Relaxed structures: amorphous SiO2/HfO2 with an oxide layer of 75% Sn and 25% B

Each slab has the added oxide between SiO2 below and HfO2 above. Learned potentials melted, quenched and relaxed it. DFT then relaxed only its middle, for up to 12 steps.

A slab (B2Hf24O111Si24Sn6), relaxed in r2SCAN:
167
Lattice="10.5 0 0 0 10.5 0 0 0 29" pbc="T T F"
O 3.506 0.895 5.063
O 6.03 0.002 5.19
O 0.724 1.404 5.214
O 8.492 1.073 5.291
O 3.828 8.836 5.502
Si 4.524 10.298 5.726
Si 2.151 1.126 5.946
Si 7.138 0.727 6.136
Si 9.848 1.529 6.071
O 7.426 4.479 6.12
O 1.508 7.546 6.064
O 4.62 3.964 6.175
O 1.972 4.996 6.272
O 9.909 5.659 6.354
O 9.697 3.078 6.477
Si 2.565 8.672 6.546
O 6.497 2.115 6.707
Si 0.924 6.165 6.738
O 1.912 10.171 6.668
O 2.488 2.455 6.842
Si 6.124 3.7 6.778
Si 3.104 3.962 6.843
Si 8.919 4.444 6.825
O 7.571 10.186 7.32
O 4.598 0.019 7.364
O 9.974 0.565 7.384
O 3.237 8.404 8.021
Si 8.942 10.105 8.202
O 6.092 4.233 8.322
O 3.309 4.565 8.308
O 0.801 6.593 8.307
O 8.658 4.427 8.444
O 9.435 8.549 8.436
Si 4.135 9.627 8.649
Si 10.438 7.549 9.303
Si 7.307 4.196 9.392
O 5.476 9.201 9.435
O 8.884 0.364 9.618
O 3.362 0.066 9.722
Si 3.346 5.034 9.828
O 4.422 6.27 10.07
O 7.247 2.776 10.249
O 0.923 0.298 10.305
O 1.121 8.128 10.293
O 1.86 5.174 10.378
O 9.692 6.589 10.394
O 6.944 5.353 10.482
O 4.02 3.833 10.726
Si 9.923 0.461 10.843
Si 2.368 0.286 10.967
Si 5.753 6.31 11.03
Si 5.954 9.344 10.976
O 6.863 0.196 11.182
O 6.39 7.793 11.279
Si 6.778 1.808 11.498
O 10 1.937 11.489
Sn 0.917 6.496 11.495
O 2.675 1.731 11.717
O 9.493 9.732 11.802
Si 3.871 2.78 11.891
O 5.252 2.012 12.013
O 4.763 9.676 11.998
O 2.454 9.705 12.212
O 5.176 5.741 12.479
O 9.809 4.976 12.674
B 3.664 9.253 12.654
O 7.585 2.283 12.834
O 2.433 6.043 12.786
Sn 9.344 3.082 12.87
O 0.209 7.587 13.097
Si 9.643 8.907 13.162
Si 3.794 5.459 13.27
O 3.682 3.686 13.389
O 8.358 8.028 13.644
O 3.822 8.437 13.721
Sn 9.294 6.324 14.102
O 10.149 9.917 14.284
O 10.121 2.743 14.612
O 7.611 5.57 14.791
O 4.05 6.042 14.807
Si 3.901 7.72 15.145
O 1.664 1.019 15.171
O 0.071 5.579 15.445
Sn 3.828 2.894 15.457
Si 0.803 2.307 15.577
O 5.443 3.92 15.807
O 1.989 3.466 15.917
O 5.359 7.833 15.879
O 2.533 8.245 15.883
Hf 0.823 9.694 15.86
Hf 6.227 5.816 16.037
O 10.199 7.729 16.238
B 0.415 6.511 16.351
O 4.392 1.65 16.866
O 0.22 2.189 17.103
O 9.863 10.069 17.245
O 1.319 6.361 17.365
O 7.274 6.966 17.486
O 7.048 4.496 17.612
O 1.78 10.123 17.584
O 4.099 6.794 17.773
O 7.371 1.906 17.866
O 3.764 3.998 17.943
Hf 8.981 8.331 17.941
O 4.095 9.424 17.945
O 7.271 9.517 17.85
Sn 5.629 2.969 17.978
Hf 2.439 8.155 18.095
Hf 9.07 2.959 18.236
Sn 1.855 3.296 18.195
Hf 5.678 8.243 18.185
O 0.157 4.354 18.33
O 0.433 8.243 18.78
Hf 0.416 10.439 19.144
O 2.085 1.603 19.203
Hf 3.758 0.36 19.313
Hf 7.351 0.379 19.342
O 9.1 6.664 19.262
O 9.391 1.425 19.374
O 5.43 1.505 19.389
Hf 3.967 5.57 19.393
Hf 7.353 5.616 19.353
Hf 0.568 6.083 19.445
O 5.726 6.814 19.661
O 2.409 6.905 19.724
O 8.678 4.061 19.823
O 5.638 4.227 19.762
O 8.995 9.483 19.761
O 2.147 4.434 19.852
O 2.25 9.548 19.897
O 5.708 9.538 19.856
O 0.376 0.174 21.476
O 3.871 0.172 21.48
O 7.375 0.172 21.481
O 0.378 5.422 21.472
O 3.863 5.423 21.472
O 7.367 5.422 21.468
O 0.377 2.896 21.674
O 3.874 2.896 21.673
O 7.379 2.897 21.67
O 0.371 8.148 21.667
O 3.87 8.147 21.673
O 7.372 8.146 21.664
Hf 2.125 4.013 21.96
Hf 5.624 4.012 21.954
Hf 9.128 4.011 21.957
Hf 2.12 9.264 21.961
Hf 5.622 9.264 21.964
Hf 9.123 9.264 21.96
Hf 0.377 1.425 23.064
Hf 3.876 1.427 23.063
Hf 7.377 1.429 23.063
Hf 0.37 6.678 23.057
Hf 3.868 6.674 23.058
Hf 7.369 6.676 23.053
O 2.123 0.133 23.435
O 5.625 0.134 23.437
O 9.13 0.133 23.433
O 2.121 5.384 23.434
O 5.618 5.383 23.423
O 9.121 5.386 23.424
O 2.127 2.576 23.491
O 5.628 2.576 23.483
O 9.126 2.577 23.49
O 2.117 7.826 23.487
O 5.622 7.824 23.485
O 9.118 7.826 23.484

A slab (B2Hf24O111Si24Sn6), relaxed in r2SCAN:
167
Lattice="10.5 0 0 0 10.5 0 0 0 29" pbc="T T F"
O 6.337 0.711 5.228
O 6.951 3.549 5.158
O 4.456 2.57 5.528
O 8.089 6.135 5.483
O 9.718 8.455 5.54
Si 6.037 2.273 5.669
O 7.079 8.586 5.71
O 1.895 8.942 5.692
O 0.237 0.528 5.835
Si 7.242 4.876 6.13
Si 8.378 7.651 6.075
Si 0.393 9.435 6.134
Si 6.135 9.835 6.149
O 2.039 2.406 6.165
O 3.613 6.975 6.219
O 4.548 9.423 6.199
O 5.799 5.492 6.524
Si 3.227 8.515 6.547
Si 0.662 1.818 6.741
O 9.952 2.892 6.656
Si 3.451 2.865 6.784
O 3.433 4.455 7.066
Si 4.321 5.8 7.09
O 6.229 2.314 7.267
O 8.01 4.345 7.475
O 6.647 10.227 7.646
O 8.595 7.397 7.663
O 0.296 9.447 7.747
Si 8.977 3.139 7.938
O 2.76 8.645 8.121
O 3.767 2.085 8.201
Si 6.831 1.205 8.267
O 0.946 1.65 8.351
O 8.358 1.677 8.37
O 4.397 6.359 8.586
Si 1.286 8.733 8.808
O 0.512 7.299 8.985
Si 9.338 7.565 9.096
O 9.836 3.518 9.258
O 5.958 1.401 9.583
Si 4.347 1.542 9.644
Si 0.58 2.552 9.655
O 8.9 6.103 9.814
O 8.963 8.829 9.927
O 3.758 0.108 10.056
Si 4.11 6.571 10.15
O 1.704 3.605 10.183
O 1.617 9.264 10.308
O 2.63 6.022 10.54
O 4.067 8.097 10.714
O 0.319 1.546 10.863
O 5.314 5.77 10.917
Si 3.115 9.406 10.89
O 4.184 2.393 11.046
Si 1.76 4.838 11.22
Si 9.169 6.032 11.37
O 0.219 5.304 11.737
O 7.804 5.374 12.049
Si 6.186 5.207 12.145
O 6.201 0.986 12.197
O 9.449 7.425 12.19
O 8.918 0.511 12.292
Si 5.197 2.242 12.31
Si 10.256 1.419 12.354
O 6.05 3.614 12.399
O 2.944 9.645 12.525
O 2.628 4.47 12.561
Si 7.504 0.549 13.082
O 9.959 2.843 13.057
O 0.941 0.757 13.281
O 5.46 5.87 13.493
Sn 0.074 6.806 13.638
O 4.397 2.029 13.747
O 7.237 9.566 13.688
Si 1.923 10.07 13.714
Sn 3.461 5.616 13.927
O 7.66 1.676 14.233
O 0.873 8.822 14.167
Hf 8.72 3.334 14.518
O 9.183 5.458 14.504
O 1.699 6.256 14.544
B 4.323 2.687 14.918
O 4.218 4.071 15.007
O 9.352 7.736 15.069
O 2.594 10.303 15.181
O 7.226 6.789 15.396
B 8.715 6.436 15.498
Hf 7.109 8.886 15.478
O 4.167 6.6 15.698
O 7.087 3.862 15.753
Sn 5.834 5.373 15.881
O 5.494 9.91 15.9
Sn 0.133 8.961 16.078
O 4.255 2.096 16.169
O 9.498 2.908 16.236
O 8.698 9.913 16.27
Hf 3.852 10.469 16.726
O 9.132 6.177 16.797
O 1.247 7.692 17.269
O 4.508 4.897 17.512
Hf 8.2 3.363 17.634
O 1.958 4.852 17.645
Hf 3.147 6.707 17.607
O 2.374 1.526 17.708
O 7.126 1.542 17.744
Sn 3.249 3.288 17.663
O 6.86 8.289 17.73
O 3.799 8.626 17.686
O 0.482 10.134 17.69
O 6.97 5.209 17.833
Sn 8.484 0.016 18.18
Hf 8.383 6.809 18.483
O 4.724 0.111 18.695
O 9.512 1.6 18.793
O 9.436 4.416 18.767
O 9.206 8.758 18.807
Hf 0.951 1.308 19.14
O 4.564 6.767 19.146
Hf 5.485 8.629 19.094
O 4.525 3.088 19.221
Hf 0.701 8.416 19.206
Hf 0.68 5.03 19.3
Hf 5.667 5.001 19.337
Hf 5.905 1.571 19.367
O 10.033 6.713 19.613
O 1.99 6.769 19.612
O 1.634 3.185 19.732
O 7.036 3.319 19.744
O 7.067 10.247 19.748
O 6.954 6.669 19.894
O 1.729 10.115 19.858
O 0.624 1.466 21.424
O 5.872 1.466 21.431
O 0.624 4.967 21.425
O 5.873 4.966 21.431
O 0.625 8.465 21.426
O 5.874 8.465 21.43
O 3.151 1.461 21.626
O 8.399 1.461 21.626
O 3.151 4.961 21.624
O 8.4 4.962 21.625
O 3.152 8.461 21.622
O 8.402 8.46 21.626
Hf 2.039 3.211 21.909
Hf 7.287 3.211 21.915
Hf 2.038 6.711 21.908
Hf 7.288 6.711 21.915
Hf 2.039 10.211 21.91
Hf 7.288 10.21 21.915
Hf 4.624 1.46 23.015
Hf 9.876 1.461 23.01
Hf 4.623 4.96 23.015
Hf 9.875 4.961 23.011
Hf 4.623 8.46 23.013
Hf 9.876 8.459 23.012
O 0.671 3.212 23.381
O 3.478 3.212 23.437
O 5.92 3.213 23.389
O 8.731 3.211 23.437
O 0.672 6.714 23.383
O 3.478 6.711 23.436
O 5.919 6.714 23.388
O 8.73 6.71 23.439
O 0.671 10.215 23.382
O 3.479 10.211 23.437
O 5.92 10.213 23.387
O 8.731 10.211 23.438

A slab (B2Hf24O111Si24Sn6), relaxed in r2SCAN:
167
Lattice="10.5 0 0 0 10.5 0 0 0 29" pbc="T T F"
O 7.549 8.555 5.125
O 9.002 6.321 5.306
O 10.416 8.448 5.261
O 5.518 10.246 5.469
O 6.22 2.295 5.656
Si 8.935 7.883 5.666
O 3.552 1.296 5.766
O 8.865 1.651 5.849
O 2.024 6.709 5.918
O 2.268 9.375 5.878
O 0.997 1.225 5.995
Si 5.123 1.172 6.146
O 8.237 4.099 6.116
O 0.493 4.634 6.064
Si 1.264 8.144 6.165
Si 6.49 9.203 6.203
Si 9.44 5.14 6.334
Si 2.34 0.419 6.4
Si 7.66 2.62 6.368
Si 10.136 1.412 6.819
Si 1.809 5.321 6.785
O 3.163 4.462 7.087
O 5.609 8.139 7.059
O 8.773 8.165 7.274
O 7.305 10.165 7.252
O 9.89 0.076 7.698
O 0.75 8.021 7.714
O 5.156 1.197 7.784
O 10.246 2.674 7.848
O 9.471 5.821 7.812
O 2.434 0.303 8.01
O 7.465 2.416 7.972
Si 8.641 9.618 7.976
O 1.423 5.681 8.338
O 5.323 3.706 8.484
Si 4.047 4.688 8.479
O 4.529 6.225 8.49
Si 0.167 6.698 8.51
Si 5.025 7.752 8.535
Si 6.013 2.256 8.681
O 3.753 8.69 8.951
Si 0.495 3.042 9.217
Si 2.914 10.016 9.338
O 6.236 7.872 9.588
O 8.351 9.496 9.555
O 1.799 2.427 9.686
O 10.181 7.103 9.95
O 3.487 4.601 10.004
O 10.178 4.129 10.074
O 6.08 1.768 10.214
O 1.597 9.562 10.168
O 3.92 0.34 10.283
Si 7.218 8.775 10.487
Si 5.285 0.622 11.075
O 6.298 9.862 11.251
Si 9.598 7.29 11.446
O 10.399 0.599 11.482
O 8.059 7.804 11.478
Si 0.14 4.556 11.61
Si 3.174 4.714 11.57
Si 0.879 9.78 11.591
O 1.623 5.16 11.68
O 9.692 5.794 12.114
O 0.009 8.473 12.064
O 3.39 3.266 12.242
O 0.098 3.158 12.398
O 4.003 5.777 12.497
O 4.837 1.077 12.56
Si 10.028 1.661 12.634
O 1.958 10.05 12.732
O 8.442 1.736 12.946
Si 4.042 2.271 13.293
O 6.231 6.165 13.271
B 4.862 6.156 13.485
O 0.084 1.114 14.136
O 5.265 3.072 14.088
O 2.891 1.823 14.39
Sn 1.68 10.382 14.642
O 4.53 6.603 14.789
Sn 8.627 1.767 14.918
O 9.51 3.506 15.015
Sn 6.788 6.827 15.04
O 8.811 7.128 14.972
O 3.329 9.402 14.991
B 5.73 2.495 15.22
O 8.178 10.417 15.347
O 0.624 8.96 15.696
O 6.982 2.549 15.79
Sn 9.448 5.25 15.836
O 0.853 5.747 15.908
O 6.22 8.51 15.883
O 4.892 1.819 16.042
Sn 9.177 8.912 16.082
Hf 4.175 8.232 16.17
O 7.323 5.421 16.383
Hf 2.863 2.196 16.483
O 1.84 0.549 16.701
O 2.724 7.519 17.509
O 2.214 3.72 17.618
O 8.163 7.992 17.556
O 4.643 9.752 17.584
O 9.941 4.521 17.674
O 9.887 10.197 17.658
O 4.974 3.976 17.828
Hf 6.013 2.099 17.895
Hf 1.252 5.604 17.865
Hf 1.171 9.148 17.926
O 5.38 7.131 17.955
O 0.149 7.417 17.977
O 3.906 1.752 18.086
Hf 6.454 9.044 18.221
O 7.242 0.506 18.286
Sn 6.377 5.318 18.284
O 7.411 3.444 18.545
Hf 9.026 0.204 19.415
Hf 3.552 3.554 19.424
Hf 9.156 3.974 19.425
O 2.732 5.573 19.359
O 7.963 5.821 19.377
Hf 3.872 7.268 19.411
Hf 9.185 7.434 19.421
O 2.567 9.22 19.402
Hf 3.733 0.341 19.539
O 9.816 2.075 19.7
O 7.869 8.998 19.798
O 10.482 9.184 19.849
O 5.321 2.032 19.896
O 0.006 5.587 19.871
O 5.181 9.046 19.918
O 2.544 1.956 20.04
O 5.205 5.624 19.951
O 4.062 0.333 21.548
O 9.312 0.331 21.54
O 9.309 3.839 21.541
O 4.058 7.333 21.55
O 9.309 7.332 21.54
O 4.057 3.836 21.55
O 1.339 0.328 21.739
O 6.587 0.33 21.741
O 1.337 3.827 21.742
O 6.584 3.832 21.745
O 1.337 7.327 21.744
O 6.586 7.33 21.746
Hf 0.227 2.077 22.024
Hf 5.474 2.08 22.034
Hf 0.223 5.578 22.027
Hf 5.472 5.582 22.035
Hf 0.226 9.077 22.025
Hf 5.475 9.081 22.034
Hf 2.809 0.327 23.132
Hf 8.063 0.329 23.126
Hf 2.807 3.826 23.134
Hf 8.062 3.831 23.128
Hf 2.809 7.327 23.134
Hf 8.063 7.329 23.129
O 4.105 2.08 23.506
O 9.357 2.083 23.494
O 4.102 5.582 23.509
O 9.355 5.583 23.501
O 4.104 9.079 23.505
O 9.357 9.079 23.496
O 1.662 2.075 23.555
O 6.917 2.08 23.555
O 1.661 5.575 23.557
O 6.915 5.58 23.558
O 1.662 9.079 23.556
O 6.916 9.082 23.556

A slab (B2Hf24O111Si24Sn6), relaxed in r2SCAN:
167
Lattice="10.5 0 0 0 10.5 0 0 0 29" pbc="T T F"
O 5.884 4.93 5.11
O 6.747 2.186 5.196
O 7.482 9.965 5.262
O 4.007 6.961 5.394
O 6.456 7.503 5.408
O 4.28 2.982 5.559
O 2.08 8.963 5.602
O 2.395 1.121 5.678
O 1.597 6.34 5.732
Si 5.82 3.424 5.766
O 1.711 3.65 5.762
Si 5.43 6.338 5.838
Si 7.099 0.85 6.063
Si 2.645 7.499 6.084
O 8.898 7.745 6.121
Si 7.484 8.54 6.074
Si 2.865 2.581 6.199
O 9.919 5.189 6.181
Si 1.023 4.974 6.373
Si 1.762 10.338 6.433
O 0.201 0.15 6.762
O 5.765 0.5 6.962
Si 9.241 6.435 7.011
O 8.332 1.097 7.082
O 6.34 3.605 7.307
O 5.428 6.012 7.453
O 7.07 8.876 7.622
O 7.943 5.783 7.702
O 2.886 7.628 7.689
O 3.097 2.569 7.798
Si 9.657 0.679 7.893
O 2.472 10.2 7.877
O 1.308 4.886 7.975
Si 6.574 5.019 8.089
O 10.321 6.966 8.132
Si 6.027 9.979 8.213
Si 3.154 8.936 8.61
O 10.076 2.051 8.687
O 4.735 9.194 8.741
Si 2.387 3.731 8.77
O 9.572 10.221 9.21
O 6.584 0.392 9.466
O 3.644 4.244 9.625
Si 10.411 6.074 9.595
O 6.287 5.055 9.651
O 9.925 4.463 9.84
Si 10.403 2.897 9.985
O 1.539 3.012 9.986
O 2.42 8.88 10.013
O 1.389 6.278 10.203
O 9.277 6.848 10.473
Si 9.66 0.136 10.81
O 4.077 6.617 10.77
Si 5.543 5.854 10.887
Si 6.714 0.487 11.098
O 9.915 1.778 11.093
O 6.659 6.969 11.282
Si 2.528 6.444 11.363
O 8.172 10.264 11.395
Si 1.916 9.214 11.508
O 0.391 9.802 11.474
Sn 3.71 3.707 11.556
O 5.26 10.386 11.607
Si 8.234 6.746 11.68
B 4.067 0.519 11.915
O 6.904 1.86 11.98
O 5.355 4.665 11.97
O 4.007 1.889 12.064
O 2.922 10.31 12.13
O 2.468 5.059 12.233
O 2.074 7.759 12.229
O 8.318 5.313 12.442
O 8.54 7.961 12.71
Sn 7.444 1.638 13.88
Si 8.484 4.916 14.005
Sn 7.172 8.224 14.039
O 9.955 4.246 14.12
O 5.474 7.224 14.159
O 6.661 10.187 14.186
O 9.253 1.012 14.26
O 7.425 3.713 14.434
O 4.58 4.696 14.835
B 0.526 4.147 14.935
O 8.314 6.272 14.892
O 1.464 5.11 15.017
Si 5.002 6.224 15.325
O 1.49 0.114 15.451
O 6.239 1.72 15.536
O 0.683 3.06 15.815
Sn 10.373 1.137 15.87
O 7.305 8.475 15.965
Hf 5.898 3.633 16.196
O 3.713 6.611 16.247
Sn 2.886 4.793 16.316
Hf 6.136 10.291 16.322
O 6.214 5.738 16.375
O 4.28 9.842 16.415
O 8.938 2.266 16.868
O 4.105 3.417 17.019
Hf 7.987 6.754 16.98
Sn 2.455 10.16 17.147
O 9.152 5.14 17.308
O 7.893 10.397 17.489
Hf 10.245 3.658 17.731
O 1.621 8.464 17.706
O 0.651 0.941 17.811
O 6.752 3.595 18.04
O 1.689 4.451 17.986
O 5.846 0.941 18.193
O 9.223 7.779 18.229
O 6.607 7.742 18.279
Hf 7.848 1.747 18.587
O 3.149 0.469 18.871
Hf 8.067 9.123 18.996
O 9.539 2.751 19.329
O 4.281 5.481 19.431
Hf 1.75 7.918 19.54
O 3.635 8.278 19.589
O 8.949 0.289 19.718
Hf 0.37 0.983 19.831
Hf 4.757 0.979 19.823
Hf 5.832 4.185 19.796
Hf 2.613 4.274 19.806
O 4.189 2.896 19.93
Hf 5.377 7.489 19.851
O 6.713 2.353 20.316
O 1.526 2.59 20.329
O 1.658 5.991 20.306
O 6.411 9.359 20.285
O 1.154 9.634 20.322
O 6.672 5.933 20.359
O 0.102 0.77 21.982
O 5.354 0.768 21.984
O 0.098 4.258 21.992
O 5.349 4.257 21.986
O 0.101 7.756 21.982
O 5.352 7.758 21.98
O 2.627 0.761 22.173
O 7.877 0.764 22.18
O 2.623 4.257 22.186
O 7.874 4.261 22.189
O 2.623 7.754 22.17
O 7.874 7.762 22.177
Hf 1.507 2.508 22.472
Hf 6.759 2.512 22.474
Hf 1.506 6.005 22.471
Hf 6.759 6.01 22.469
Hf 1.511 9.508 22.459
Hf 6.761 9.512 22.467
Hf 4.093 0.757 23.563
Hf 9.346 0.762 23.567
Hf 4.094 4.255 23.569
Hf 9.343 4.26 23.575
Hf 4.092 7.755 23.559
Hf 9.343 7.761 23.564
O 0.135 2.507 23.946
O 5.383 2.51 23.943
O 0.133 6.012 23.943
O 5.383 6.009 23.935
O 0.134 9.512 23.926
O 5.382 9.509 23.931
O 2.943 2.503 23.998
O 8.195 2.51 24.003
O 2.944 6.01 23.995
O 8.193 6.016 23.997
O 2.944 9.505 23.984
O 8.196 9.511 23.995

A slab (B2Hf24O111Si24Sn6), relaxed in r2SCAN:
167
Lattice="10.5 0 0 0 10.5 0 0 0 29" pbc="T T F"
O 0.84 8.941 5.121
O 9.098 7.178 5.364
O 5.346 7.885 5.44
O 3.725 9.862 5.385
O 8.989 4.465 5.626
O 6.382 10.398 5.575
O 1.665 0.791 5.688
O 8.192 1.866 5.781
O 4.191 5.452 5.817
O 6.791 5.821 5.841
Si 2.143 9.735 5.826
O 2.261 3.598 5.853
Si 9.937 8.491 5.9
Si 5.168 9.394 6.008
O 8.937 9.77 5.99
Si 8.383 5.905 6.11
Si 5.375 6.476 6.239
Si 7.77 0.373 6.289
Si 1.586 2.216 6.45
Si 9.028 3.075 6.478
Si 2.922 4.879 6.644
O 0.037 2.566 6.656
O 1.899 6.135 6.883
O 2.336 8.826 7.187
O 10.449 7.977 7.355
O 5.347 9.317 7.637
O 8.534 5.994 7.736
Si 1.474 7.513 7.663
O 2.355 1.893 7.837
O 5.153 6.781 7.836
O 7.542 0.557 7.885
O 8.458 3.424 7.976
O 3.437 4.273 8.075
Si 8.52 4.809 8.846
Si 5.214 8.133 8.751
Si 2.932 2.97 8.89
O 1.453 7.039 9.181
Si 8.193 0.572 9.423
O 3.764 8.152 9.513
O 9.64 10.263 9.513
O 9.826 5.371 9.731
O 4.035 2.268 9.825
O 1.718 3.446 9.891
O 6.34 8.137 9.878
O 7.436 4.537 10.006
O 8.288 2.051 10.074
Si 0.392 6.487 10.268
O 1.76 9.711 10.312
O 7.19 10.435 10.527
Si 0.14 9.53 10.611
O 10.275 7.931 10.811
Si 3.217 9.056 10.75
Si 7.503 3.188 10.941
Si 6.174 9.314 11.005
O 4.639 9.889 11.015
O 5.98 2.891 11.329
O 1.356 5.687 11.304
Si 4.389 2.732 11.356
Si 1.89 4.16 11.352
O 3.498 4.086 11.654
O 10.329 10.375 11.987
O 2.909 8.365 12.194
O 8.327 3.354 12.314
O 6.636 8.674 12.402
O 3.888 1.675 12.466
O 1.047 3.343 12.498
O 9.977 5.806 13.219
B 6.499 7.553 13.199
Sn 9.885 3.879 13.348
O 7.535 6.692 13.31
Sn 9.868 10.084 13.81
O 5.367 7.292 13.903
Sn 3.928 8.591 13.858
O 4.924 10.257 13.922
Si 4.48 1.319 13.959
O 5.757 2.358 14.007
Si 8.965 6.743 14.06
O 9.49 8.254 14.142
O 8.445 0.496 14.93
O 9.099 3.177 15.039
O 3.28 1.454 15.056
O 2.752 6.744 15.077
O 0.54 0.126 15.283
Sn 7.19 2.168 15.314
O 2.603 9.041 15.292
O 8.823 6.103 15.525
B 2.005 7.806 15.59
O 0.764 4.401 16.071
O 5.871 1.053 16.254
Sn 2.527 5.166 16.339
O 0.89 7.639 16.289
Hf 2.41 0.548 16.572
O 4.351 4.516 16.598
Hf 9.566 0.377 16.745
O 7.327 3.626 16.711
Hf 9.267 4.685 16.755
O 0.565 1.508 17.352
O 3.993 10.094 17.598
O 7.987 1.083 17.761
O 9.512 9.211 17.75
O 2.929 2.069 17.932
Hf 5.864 4.54 17.897
O 7.641 5.695 17.922
O 2.372 6.275 18.017
Hf 5.752 0.54 18.096
O 1.636 9.555 18.05
O 10.145 5.918 18.245
O 5.26 6.566 18.248
Hf 0.613 7.757 18.295
O 6.652 9.135 18.269
O 5.833 2.565 18.72
O 9.501 3.42 18.741
Si 5.908 7.873 18.951
Sn 0.621 2.238 19.215
Hf 7.901 2.392 19.496
O 4.376 4.51 19.505
Hf 3.04 9.738 19.485
Hf 8.563 9.655 19.541
Hf 8.623 6.004 19.58
Hf 3.526 6.329 19.588
Hf 3.701 2.566 19.653
O 4.449 0.683 19.83
O 9.613 0.898 19.775
O 9.602 7.866 19.819
O 4.518 8.214 19.764
O 1.773 3.723 19.956
O 7.266 4.293 20.048
O 7.064 7.481 20.035
O 1.944 7.766 20.013
O 7.06 0.57 20.07
O 1.847 0.852 20.108
O 3.048 2.45 21.701
O 8.296 2.461 21.693
O 8.299 5.947 21.692
O 3.05 5.956 21.7
O 8.294 9.449 21.692
O 3.046 9.452 21.701
O 0.522 2.454 21.887
O 5.77 2.454 21.887
O 0.525 5.955 21.892
O 5.773 5.953 21.885
O 0.52 9.454 21.887
O 5.768 9.454 21.888
Hf 1.639 0.704 22.183
Hf 6.886 0.704 22.176
Hf 1.642 4.204 22.183
Hf 6.893 4.204 22.178
Hf 1.641 7.705 22.185
Hf 6.888 7.704 22.175
Hf 4.307 2.452 23.283
Hf 9.554 2.453 23.277
Hf 4.31 5.952 23.281
Hf 9.554 5.951 23.279
Hf 4.304 9.452 23.284
Hf 9.552 9.452 23.276
O 8.262 0.705 23.641
O 8.264 7.701 23.645
O 0.203 0.703 23.705
O 3.013 0.702 23.655
O 5.456 0.703 23.708
O 0.207 4.202 23.707
O 3.018 4.205 23.653
O 5.46 4.203 23.706
O 8.265 4.205 23.654
O 0.204 7.705 23.708
O 3.016 7.705 23.656
O 5.458 7.702 23.704
